Relaxed structures from a DFT study of cyclo[CCHCHCHCH] adsorbed on Al/Sc-terminated Al3Sc(111) precovered with 13.8 Al per nm²

They can include metastable forms and reference structures, such as a clean host or a free molecule. Learned potentials proposed many of the starting structures, and made any amorphous part.

A slab (Al64C5H4Sc16), relaxed in rev-vdW-DF2 with the first 32 atoms held:
89
Lattice="11.5808 0 0 -5.7904 10.0292 0 0 0 27.5" pbc="T T F"
Sc 0 0 6
Al 2.895 0 6
Sc 5.79 0 6
Al 8.686 0 6
Al -1.448 2.507 6
Al 1.448 2.507 6
Al 4.343 2.507 6
Al 7.238 2.507 6
Sc -2.895 5.015 6
Al 0 5.015 6
Sc 2.895 5.015 6
Al 5.79 5.015 6
Al -4.343 7.522 6
Al -1.448 7.522 6
Al 1.448 7.522 6
Al 4.343 7.522 6
Al 1.448 0.836 8.364
Al 4.343 0.836 8.364
Al 7.238 0.836 8.364
Al 10.133 0.836 8.364
Sc 0 3.343 8.364
Al 2.895 3.343 8.364
Sc 5.79 3.343 8.364
Al 8.686 3.343 8.364
Al -1.448 5.85 8.364
Al 1.448 5.85 8.364
Al 4.343 5.85 8.364
Al 7.238 5.85 8.364
Sc -2.895 8.358 8.364
Al 0 8.358 8.364
Sc 2.895 8.358 8.364
Al 5.79 8.358 8.364
Al -0.003 1.699 10.739
Sc 2.888 1.676 10.729
Al 5.786 1.688 10.724
Sc 8.681 1.675 10.738
Sc 5.782 6.695 10.74
Al -4.339 9.194 10.734
Al -1.469 9.184 10.731
Al 1.455 9.185 10.726
Al 4.319 9.187 10.74
Al -1.444 4.177 10.757
Al 1.429 4.172 10.766
Al 4.335 4.186 10.755
Al 7.225 4.178 10.761
Al -2.9 6.693 10.751
Sc -0.005 6.673 10.764
Al 2.892 6.692 10.753
Sc 5.776 0.018 13.017
Sc 11.567 0.018 13.029
Al 4.333 2.515 13.148
Sc -2.891 5.026 13.123
Sc 2.863 5.029 13.131
Al -1.482 7.571 13.139
Al 1.458 7.577 13.138
Al 2.885 0.022 13.155
Al 8.68 0.034 13.173
Al -1.43 2.519 13.194
Al 1.403 2.524 13.209
Al 7.218 2.519 13.157
Al 5.782 5.036 13.176
Al -4.351 7.539 13.166
Al 4.329 7.544 13.185
Al -0.007 5.036 13.318
Al 1.479 0.824 15.536
Al 4.319 0.823 15.499
Al 7.252 0.841 15.489
Al 2.963 3.229 15.479
Al 8.582 3.223 15.464
Al 4.375 5.935 15.52
Al 7.18 5.907 15.528
Al -0.025 8.398 15.455
Al 5.781 8.382 15.525
Al 10.101 0.848 15.557
Al -1.524 6.094 15.565
Al 1.513 6.113 15.588
Al 5.802 3.327 15.67
Al -2.945 8.438 15.674
Al 2.994 8.442 15.658
Al 0.035 3.036 15.928
C 0.009 4.614 17.147
C -1.151 5.332 17.624
H -2.149 4.883 17.672
H 2.149 4.938 17.718
C 1.139 5.356 17.657
C -0.72 6.405 18.482
C 0.66 6.42 18.5
H -1.382 7.093 19.007
H 1.291 7.124 19.041

A slab (Al64C5H4Sc16), relaxed in rev-vdW-DF2 with the first 32 atoms held:
89
Lattice="11.5808 0 0 -5.7904 10.0292 0 0 0 27.5" pbc="T T F"
Sc 0 0 6
Al 2.895 0 6
Sc 5.79 0 6
Al 8.686 0 6
Al -1.448 2.507 6
Al 1.448 2.507 6
Al 4.343 2.507 6
Al 7.238 2.507 6
Sc -2.895 5.015 6
Al 0 5.015 6
Sc 2.895 5.015 6
Al 5.79 5.015 6
Al -4.343 7.522 6
Al -1.448 7.522 6
Al 1.448 7.522 6
Al 4.343 7.522 6
Al 1.448 0.836 8.364
Al 4.343 0.836 8.364
Al 7.238 0.836 8.364
Al 10.133 0.836 8.364
Sc 0 3.343 8.364
Al 2.895 3.343 8.364
Sc 5.79 3.343 8.364
Al 8.686 3.343 8.364
Al -1.448 5.85 8.364
Al 1.448 5.85 8.364
Al 4.343 5.85 8.364
Al 7.238 5.85 8.364
Sc -2.895 8.358 8.364
Al 0 8.358 8.364
Sc 2.895 8.358 8.364
Al 5.79 8.358 8.364
Sc 2.893 1.675 10.731
Al 5.787 1.688 10.735
Al -1.444 4.168 10.73
Al 1.423 4.165 10.73
Al 4.342 4.184 10.729
Al 7.224 4.178 10.739
Al -2.905 6.707 10.735
Al 2.888 6.707 10.737
Al -1.473 9.186 10.731
Al 1.452 9.19 10.732
Al -0.004 1.674 10.761
Sc 8.675 1.663 10.755
Sc -0.009 6.689 10.758
Sc 5.772 6.694 10.757
Al -4.357 9.2 10.755
Al 4.329 9.19 10.777
Sc 5.766 0.002 13.015
Sc -2.896 5.029 13.033
Sc 2.874 5.015 13.021
Al -1.457 2.532 13.135
Al -4.326 7.52 13.14
Al 2.894 0.007 13.152
Sc 11.568 0.007 13.189
Al 1.441 2.517 13.159
Al 4.328 2.508 13.174
Al 7.203 2.518 13.185
Al -0.002 5.013 13.166
Al 5.774 5.009 13.185
Al -1.461 7.537 13.173
Al 1.452 7.532 13.208
Al 4.291 7.546 13.29
Al 2.874 10.007 13.273
Al 1.538 0.926 15.503
Al 4.345 0.861 15.524
Al 7.203 0.857 15.504
Al 2.925 3.339 15.517
Al 8.639 3.355 15.482
Al 7.248 5.82 15.506
Al -1.352 5.916 15.514
Al 1.502 5.895 15.541
Al 4.325 5.855 15.502
Al 0.1 8.377 15.537
Al 10.14 1.041 15.567
Al 0.093 3.457 15.588
Al -2.726 8.331 15.613
Al 5.92 8.275 15.556
Al 5.808 3.334 15.705
Al 2.784 8.215 16.226
C 4.173 9.088 17.383
C 10.065 0.455 17.725
C 5.458 8.529 17.729
H 9.196 1.106 17.849
H 5.63 7.458 17.858
C -0.233 0.706 18.327
C -5.305 9.55 18.327
H 0.104 1.665 18.719
H -4.299 9.405 18.719

A slab (Al64C5H4Sc16), relaxed in rev-vdW-DF2 with the first 32 atoms held:
89
Lattice="11.5808 0 0 -5.7904 10.0292 0 0 0 27.5" pbc="T T F"
Sc 0 0 6
Al 2.895 0 6
Sc 5.79 0 6
Al 8.686 0 6
Al -1.448 2.507 6
Al 1.448 2.507 6
Al 4.343 2.507 6
Al 7.238 2.507 6
Sc -2.895 5.015 6
Al 0 5.015 6
Sc 2.895 5.015 6
Al 5.79 5.015 6
Al -4.343 7.522 6
Al -1.448 7.522 6
Al 1.448 7.522 6
Al 4.343 7.522 6
Al 1.448 0.836 8.364
Al 4.343 0.836 8.364
Al 7.238 0.836 8.364
Al 10.133 0.836 8.364
Sc 0 3.343 8.364
Al 2.895 3.343 8.364
Sc 5.79 3.343 8.364
Al 8.686 3.343 8.364
Al -1.448 5.85 8.364
Al 1.448 5.85 8.364
Al 4.343 5.85 8.364
Al 7.238 5.85 8.364
Sc -2.895 8.358 8.364
Al 0 8.358 8.364
Sc 2.895 8.358 8.364
Al 5.79 8.358 8.364
Al 0.001 1.684 10.738
Sc 8.688 1.673 10.74
Al -1.442 4.176 10.749
Al 1.437 4.172 10.738
Al 4.343 4.176 10.737
Al 7.218 4.17 10.744
Al -2.897 6.709 10.743
Sc 0.001 6.684 10.74
Al 2.889 6.705 10.735
Sc 5.788 6.688 10.728
Al -4.34 9.195 10.737
Al 1.444 9.196 10.731
Al 4.324 9.191 10.735
Sc 2.895 1.672 10.793
Al 5.788 1.683 10.752
Al -1.458 9.191 10.751
Sc 5.774 0.011 13.077
Sc 11.56 0.005 13.069
Al 7.249 2.497 13.134
Sc 2.882 5.032 13.067
Al 5.766 5.04 13.124
Sc 8.65 5.038 13.054
Al -1.432 7.52 13.133
Al 7.204 7.533 13.124
Al 8.673 -0.001 13.177
Al -1.445 2.532 13.195
Al 1.429 2.52 13.178
Al -0.018 5.003 13.194
Al 1.443 7.536 13.175
Al 4.33 7.531 13.178
Al 2.871 0.014 13.274
Al 4.32 2.523 13.274
Al 7.303 0.904 15.535
Al 10.033 0.866 15.546
Al 1.182 0.999 15.535
Al 8.722 3.342 15.54
Al 5.992 3.394 15.465
Al 2.627 3.496 15.531
Al -1.425 5.825 15.538
Al 1.373 5.924 15.543
Al 4.385 5.904 15.495
Al 7.178 5.885 15.547
Al -2.838 8.161 15.466
Al -0.025 8.27 15.535
Al 5.766 8.295 15.496
Al 4.489 0.757 15.6
Al 2.928 8.341 15.713
Al -0.122 3.418 15.821
C 3.262 1.466 17.018
C 2.086 0.826 17.57
C 3.235 2.806 17.565
H 4.111 3.461 17.587
H -3.838 9.77 17.598
C 1.44 1.731 18.488
C 2.133 2.923 18.484
H 0.55 1.5 19.071
H 1.894 3.814 19.064

A slab (Al64C5H4Sc16), relaxed in rev-vdW-DF2 with the first 32 atoms held:
89
Lattice="11.5808 0 0 -5.7904 10.0292 0 0 0 27.5" pbc="T T F"
Sc 0 0 6
Al 2.895 0 6
Sc 5.79 0 6
Al 8.686 0 6
Al -1.448 2.507 6
Al 1.448 2.507 6
Al 4.343 2.507 6
Al 7.238 2.507 6
Sc -2.895 5.015 6
Al 0 5.015 6
Sc 2.895 5.015 6
Al 5.79 5.015 6
Al -4.343 7.522 6
Al -1.448 7.522 6
Al 1.448 7.522 6
Al 4.343 7.522 6
Al 1.448 0.836 8.364
Al 4.343 0.836 8.364
Al 7.238 0.836 8.364
Al 10.133 0.836 8.364
Sc 0 3.343 8.364
Al 2.895 3.343 8.364
Sc 5.79 3.343 8.364
Al 8.686 3.343 8.364
Al -1.448 5.85 8.364
Al 1.448 5.85 8.364
Al 4.343 5.85 8.364
Al 7.238 5.85 8.364
Sc -2.895 8.358 8.364
Al 0 8.358 8.364
Sc 2.895 8.358 8.364
Al 5.79 8.358 8.364
Al 0.003 1.69 10.73
Sc 2.896 1.672 10.732
Al 5.797 1.692 10.75
Al 1.429 4.17 10.727
Al 4.352 4.174 10.72
Al 2.885 6.702 10.732
Sc 5.779 6.689 10.722
Al -4.332 9.181 10.717
Al -1.455 9.183 10.743
Al 1.442 9.199 10.738
Al 4.323 9.194 10.731
Sc 8.695 1.686 10.778
Al -1.448 4.182 10.769
Al 7.238 4.179 10.764
Al -2.895 6.689 10.761
Sc -0.003 6.678 10.762
Sc 2.881 5.01 13.005
Sc 5.795 10.014 12.998
Al 2.893 0.002 13.149
Sc 5.783 0.017 13.064
Al 5.771 5.008 13.128
Al 7.223 7.519 13.12
Al 1.429 2.513 13.164
Al 4.346 2.521 13.159
Al 7.232 2.513 13.207
Sc -2.898 5.023 13.169
Al 0.007 4.989 13.246
Al -1.455 7.547 13.178
Al 1.446 7.522 13.205
Al 4.335 7.51 13.17
Al 2.898 10.008 13.191
Al -1.426 2.514 13.327
Al 7.106 5.861 15.429
Al 10.13 0.726 15.492
Al 7.27 0.82 15.541
Al 1.412 0.918 15.472
Al 4.277 0.892 15.529
Al 2.857 3.318 15.472
Al 1.449 5.82 15.542
Al 4.329 5.857 15.489
Al 5.757 8.306 15.485
Al 0.045 8.382 15.528
Al -1.346 6.034 15.606
Al -2.906 8.468 15.556
Al 8.573 3.247 15.703
Al 5.732 3.295 15.653
Al 2.925 8.28 15.714
Al 0.078 3.33 15.846
C -1.87 3.928 17.228
C -1.827 5.346 17.605
H -2.732 5.966 17.595
H -0.639 2.252 18.05
C -0.836 3.326 18.005
C -0.821 5.522 18.617
C -0.213 4.302 18.846
H -0.586 6.466 19.107
H 0.61 4.107 19.532

A slab (Al64C5H4Sc16), relaxed in rev-vdW-DF2 with the first 32 atoms held:
89
Lattice="11.5808 0 0 -5.7904 10.0292 0 0 0 27.5" pbc="T T F"
Sc 0 0 6
Al 2.895 0 6
Sc 5.79 0 6
Al 8.686 0 6
Al -1.448 2.507 6
Al 1.448 2.507 6
Al 4.343 2.507 6
Al 7.238 2.507 6
Sc -2.895 5.015 6
Al 0 5.015 6
Sc 2.895 5.015 6
Al 5.79 5.015 6
Al -4.343 7.522 6
Al -1.448 7.522 6
Al 1.448 7.522 6
Al 4.343 7.522 6
Al 1.448 0.836 8.364
Al 4.343 0.836 8.364
Al 7.238 0.836 8.364
Al 10.133 0.836 8.364
Sc 0 3.343 8.364
Al 2.895 3.343 8.364
Sc 5.79 3.343 8.364
Al 8.686 3.343 8.364
Al -1.448 5.85 8.364
Al 1.448 5.85 8.364
Al 4.343 5.85 8.364
Al 7.238 5.85 8.364
Sc -2.895 8.358 8.364
Al 0 8.358 8.364
Sc 2.895 8.358 8.364
Al 5.79 8.358 8.364
Al 0.004 1.685 10.735
Al 5.779 1.688 10.735
Sc 8.681 1.683 10.737
Al -1.435 4.179 10.727
Al 7.212 4.172 10.733
Al -2.901 6.697 10.74
Sc -0.004 6.689 10.74
Sc 5.785 6.684 10.746
Al -4.346 9.192 10.735
Al -1.465 9.189 10.737
Al 1.455 9.186 10.732
Al 4.322 9.183 10.743
Sc 2.892 1.674 10.764
Al 1.442 4.176 10.772
Al 4.331 4.181 10.764
Al 2.892 6.685 10.753
Sc 5.776 0.003 13.03
Sc 11.571 0.008 13.042
Sc 8.675 4.996 13.019
Al 10.133 2.502 13.134
Al 1.442 7.54 13.143
Al 1.459 2.495 13.213
Al 4.324 2.495 13.212
Al 7.231 2.497 13.15
Al -0.003 5.021 13.188
Sc 2.881 5.026 13.185
Al 5.775 5.013 13.199
Al -1.463 7.517 13.191
Al 4.326 7.54 13.159
Al 7.231 7.516 13.192
Al -2.904 10.004 13.203
Al 2.891 10.024 13.155
Al 1.46 0.689 15.54
Al 4.339 0.716 15.549
Al 10.057 0.729 15.507
Al 7.305 0.764 15.488
Al -0.086 3.104 15.499
Al 5.929 3.156 15.527
Al 8.693 3.247 15.49
Al -1.456 5.825 15.495
Al 7.238 5.807 15.52
Al -0.028 8.289 15.511
Al 5.782 8.28 15.512
Al 1.401 5.894 15.616
Al 4.364 5.896 15.609
Al 2.909 8.302 15.607
Al 2.859 3.018 15.741
Al -2.869 8.247 15.718
C 2.876 4.342 17.256
C 1.738 5.096 17.708
C 4.021 5.106 17.683
H 0.728 4.686 17.783
H 5.028 4.691 17.763
C 2.193 6.238 18.474
C 3.571 6.243 18.46
H 4.222 6.968 18.946
H 1.546 6.961 18.968
